Relaxed structures from a DFT study of N on O's site in amorphous Ga-Zn oxide (Ga:Zn = 2:1)

They can include metastable forms and reference structures, such as a clean host or a free molecule. Learned potentials proposed many of the starting structures, and made any amorphous part.

A periodic cell (Ga48NO95Zn24, charge -1), relaxed in r2SCAN:
168
Lattice="12.7739 0 0 0 12.7739 0 0 0 12.7739" pbc="T T T"
Ga 8.97 1.67 0.129
Ga 0.873 4.583 0.105
O 7.083 4.927 0.361
O 2.765 11.579 0.418
Ga 4.603 11.724 0.393
Ga 3.613 5.571 0.546
Ga 9.098 11.491 0.601
Ga 4.207 8.559 0.688
Zn 3.465 2.909 0.986
O 10.806 7.938 0.953
Ga 1.914 10.028 1.023
O 0.041 10.032 1.079
O 12.66 0.871 1.223
Ga 7.081 9.031 1.219
O 9.824 0.288 1.279
Ga 11.525 6.278 1.26
Zn 1.663 0.144 1.372
O 7.883 2.438 1.505
O 2.22 4.563 1.457
O 7.717 10.72 1.497
O 3.075 1.287 1.683
Zn 8.38 5.895 1.718
Ga 6.518 3.79 1.767
O 12.619 3.916 1.775
O 10.136 5.157 1.878
O 5.309 12.333 1.946
O 8.229 7.794 2.034
O 5.575 8.432 2.094
O 3.023 8.964 2.225
O 4.294 5.909 2.349
Ga 11.262 0.724 2.365
O 5.041 3.01 2.435
Ga 9.832 8.502 2.465
O 10.36 10.231 2.474
O 12.735 6.563 2.586
O 1.308 11.445 2.737
Ga 11.104 3.876 2.832
Ga 12.278 10.661 2.814
Zn 4.444 1.108 3.007
O 7.057 5.157 2.973
Ga 8.523 1.771 3.146
O 10.364 2.202 3.088
Ga 1.085 4.614 3.063
Zn 3.062 7.227 3.178
Ga 6.522 11.908 3.238
Zn 6.048 6.927 3.386
O 8.186 12.751 3.526
Zn 4.053 4.362 3.584
O 11.493 12.207 3.61
Zn 4.597 9.506 3.652
O 2.319 3.413 3.858
Zn 9.624 11.465 3.887
O 10.291 7.467 3.974
O 1.938 6.004 4.083
Ga 12.17 7.449 4.074
O 12.623 9.303 4.103
O 6.285 10.345 4.096
O 12.104 4.313 4.322
Ga 2.102 11.899 4.308
O 5.535 0.335 4.476
O 7.689 2.556 4.534
O 4.485 7.625 4.591
O 2.786 0.769 4.749
Zn 7.171 4.388 4.783
O 7.347 7.624 4.829
O 3.421 10.679 4.757
O 5.207 4.476 5.209
Ga 1.967 2.425 5.325
Ga 8.97 6.973 5.279
Zn 7.437 9.51 5.317
O 9.219 10.359 5.395
Zn 7.061 1.005 5.512
O 8.74 5.17 5.642
O 0.782 11.617 5.599
O 0.234 1.882 5.8
Ga 1.36 5.941 5.794
O 12.709 7.143 5.795
Ga 0.239 9.809 5.848
Zn 4.265 0.407 6.076
Ga 12.03 3.626 6.078
Ga 4.37 7.21 6.346
O 1.117 4.251 6.393
Ga 12.674 0.213 6.479
O 10.279 2.737 6.494
Ga 3.309 10.302 6.542
Ga 4.915 3.297 6.555
O 10.88 12.645 6.64
O 8.229 0.079 6.722
O 3.211 2.624 6.733
O 1.782 9.259 6.674
O 9.602 7.748 6.849
Ga 10.25 10.893 6.808
O 5.691 1.592 6.916
O 2.687 6.607 6.919
O 11.771 9.948 7.13
Ga 9.598 1.189 7.248
Ga 9.505 4.395 7.161
O 4.296 8.917 7.208
N 11.319 4.967 7.386
Zn 11.407 6.991 7.416
O 6.986 9.643 7.396
O 3.409 11.929 7.392
O 5.669 6.845 7.696
Zn 2.183 3.69 8.028
O 5.88 3.896 7.984
Ga 1.904 7.97 8.014
Ga 8.594 8.755 7.991
Zn 7.54 11.578 8.028
O 8.344 2.534 8.31
O 0.439 12.725 8.263
Ga 5.733 8.63 8.384
O 9.251 10.466 8.362
O 8.408 5.285 8.497
Ga 6.557 5.461 8.546
O 0.129 7.962 8.546
Ga 6.528 2.019 8.591
O 0.58 2.952 8.813
Ga 2.15 12.09 8.795
Ga 12.133 4.297 8.957
O 10.24 0.931 9.094
O 6.828 0.187 9.201
Zn 12.678 9.869 9.172
O 7.766 7.851 9.369
O 1.873 10.368 9.382
O 3.144 4.523 9.488
O 10.591 7.211 9.458
Ga 11.807 0.034 9.556
O 2.681 7.533 9.609
Ga 9.466 2.46 9.798
Ga 9.001 6.491 9.818
O 2.637 0.702 9.891
O 0.355 5.621 9.887
O 11.413 11.087 9.883
O 5.074 9.176 9.987
O 5.523 2.344 10.129
O 10.759 3.71 10.059
Ga 12.254 7.216 10.216
Zn 1.236 1.986 10.315
Ga 2.206 5.876 10.275
Zn 9.619 10.631 10.398
Zn 4.363 0.914 10.481
O 6.326 5.272 10.458
Zn 4.609 3.965 10.603
Zn 2.965 9.222 10.59
O 7.593 10.711 10.644
O 12.533 0.812 11.01
Ga 7.006 12.461 10.954
O 12.444 8.685 11.225
Ga 6.362 9.486 11.235
O 8.302 2.651 11.272
O 9.037 5.547 11.398
Ga 7.633 4.339 11.458
O 5.317 12.579 11.689
Zn 10.635 4.429 11.873
O 0.873 2.964 12.017
O 8.382 0.07 12.097
O 2.112 5.782 12.077
Zn 6.29 6.55 12.088
O 7.211 8.229 12.269
O 10.094 10.377 12.298
O 12.075 5.596 12.43
O 2.657 8.982 12.44
Ga 12.252 1.841 12.496
O 4.391 4.038 12.533
O 4.53 6.992 12.546
O 10.585 2.615 12.704
Ga 11.559 9.305 12.675
O 5.294 10.008 12.749

A periodic cell (Ga48NO95Zn24, charge -1), relaxed in HSE06:
168
Lattice="12.7739 0 0 0 12.7739 0 0 0 12.7739" pbc="T T T"
Ga 8.969 1.67 0.124
Ga 0.87 4.572 0.117
O 7.087 4.92 0.351
O 2.777 11.564 0.444
Ga 4.61 11.715 0.403
Ga 3.61 5.56 0.543
Ga 9.091 11.495 0.577
Ga 4.214 8.554 0.69
O 10.818 7.933 0.949
Zn 3.456 2.912 0.99
Ga 1.924 10.014 1.023
O 0.055 10.026 1.089
O 12.657 0.864 1.217
Ga 7.093 9.013 1.211
O 9.817 0.285 1.27
Ga 11.529 6.274 1.27
Zn 1.666 0.136 1.387
O 7.887 2.434 1.5
O 2.221 4.551 1.458
O 7.741 10.691 1.472
O 3.083 1.277 1.674
Zn 8.389 5.883 1.717
Ga 6.528 3.787 1.755
O 12.628 3.915 1.796
O 10.147 5.156 1.898
O 5.338 12.336 1.937
O 8.245 7.784 2.017
O 5.586 8.426 2.088
O 3.034 8.957 2.224
O 4.287 5.899 2.345
Ga 11.258 0.716 2.35
O 5.053 3.009 2.416
Ga 9.842 8.494 2.453
O 10.381 10.211 2.488
O 12.728 6.573 2.593
Ga 11.113 3.871 2.842
Ga 12.286 10.658 2.821
O 1.306 11.452 2.756
Zn 4.47 1.112 2.978
O 7.057 5.15 2.96
Ga 8.531 1.756 3.132
O 10.367 2.197 3.068
Ga 1.096 4.6 3.07
Zn 3.07 7.212 3.181
Ga 6.511 11.918 3.261
Zn 6.055 6.932 3.384
O 8.183 12.742 3.512
Zn 4.071 4.35 3.581
O 11.487 12.205 3.594
Zn 4.587 9.503 3.657
O 2.327 3.414 3.873
Zn 9.624 11.453 3.874
O 10.297 7.477 3.972
O 1.922 6.002 4.079
Ga 12.173 7.461 4.075
O 12.634 9.309 4.117
O 6.271 10.351 4.096
O 12.106 4.298 4.332
Ga 2.096 11.904 4.325
O 5.532 0.343 4.477
O 7.714 2.545 4.522
O 4.485 7.62 4.597
O 2.772 0.769 4.771
Zn 7.192 4.374 4.765
O 7.36 7.635 4.814
O 3.409 10.681 4.773
O 5.231 4.442 5.199
Ga 1.968 2.429 5.337
Ga 8.976 6.983 5.266
Zn 7.432 9.517 5.312
O 9.211 10.377 5.403
Zn 7.06 1.019 5.514
O 8.751 5.184 5.63
O 0.771 11.631 5.607
O 0.237 1.891 5.822
Ga 1.353 5.94 5.788
O 12.712 7.141 5.789
Ga 0.241 9.825 5.855
Zn 4.256 0.415 6.08
Ga 12.038 3.63 6.086
O 1.121 4.257 6.396
Ga 4.36 7.231 6.353
Ga 12.665 0.222 6.489
O 10.274 2.752 6.524
Ga 4.921 3.298 6.56
Ga 3.306 10.307 6.556
O 8.225 0.092 6.73
O 3.215 2.642 6.735
O 1.776 9.278 6.697
O 10.873 12.657 6.651
O 9.597 7.751 6.839
Ga 10.243 10.907 6.812
O 5.687 1.594 6.918
O 2.676 6.626 6.906
Ga 9.524 4.425 7.145
O 11.766 9.969 7.121
O 4.301 8.927 7.21
Ga 9.59 1.2 7.264
N 11.334 4.976 7.384
Zn 11.405 7 7.406
O 6.986 9.637 7.394
O 3.404 11.931 7.401
O 5.662 6.845 7.692
Zn 2.186 3.7 8.035
O 5.874 3.898 7.987
Ga 1.884 7.965 8.01
Ga 8.593 8.755 7.982
Zn 7.537 11.578 8.023
O 8.323 2.507 8.333
O 0.435 12.735 8.268
Ga 5.74 8.625 8.383
O 9.243 10.461 8.358
O 8.408 5.279 8.479
Ga 6.558 5.46 8.535
O 0.116 7.978 8.538
Ga 6.518 2.002 8.598
O 0.586 2.977 8.831
Ga 2.144 12.102 8.799
Ga 12.132 4.311 8.962
O 10.244 0.945 9.099
O 6.798 0.165 9.207
Zn 12.684 9.892 9.166
O 7.765 7.835 9.345
O 1.867 10.39 9.396
O 3.136 4.548 9.494
O 10.579 7.218 9.451
Ga 11.801 0.039 9.556
O 2.651 7.538 9.607
Ga 9.46 2.467 9.799
Ga 8.997 6.483 9.802
O 2.637 0.704 9.896
O 0.34 5.644 9.893
O 11.404 11.097 9.87
O 10.75 3.719 10.043
O 5.085 9.167 9.983
O 5.502 2.335 10.116
Ga 12.24 7.239 10.197
Zn 1.229 1.984 10.32
Ga 2.189 5.883 10.287
O 6.336 5.268 10.446
Zn 9.623 10.62 10.402
Zn 4.367 0.892 10.485
Zn 4.607 3.966 10.592
Zn 2.952 9.222 10.589
O 7.594 10.702 10.662
O 12.53 0.81 11.007
Ga 7.002 12.447 10.957
O 12.434 8.684 11.229
Ga 6.355 9.486 11.241
O 8.305 2.659 11.273
O 9.037 5.544 11.379
Ga 7.636 4.342 11.452
O 5.319 12.564 11.696
Zn 10.639 4.424 11.862
O 0.867 2.957 12.029
O 8.377 0.075 12.089
O 2.103 5.771 12.085
Zn 6.274 6.541 12.076
O 7.194 8.218 12.262
O 10.115 10.387 12.302
O 2.667 8.981 12.443
Ga 12.251 1.83 12.494
O 4.382 4.035 12.523
O 12.073 5.571 12.454
O 4.523 6.984 12.557
O 10.585 2.601 12.684
Ga 11.57 9.308 12.685
O 5.291 10.003 12.751
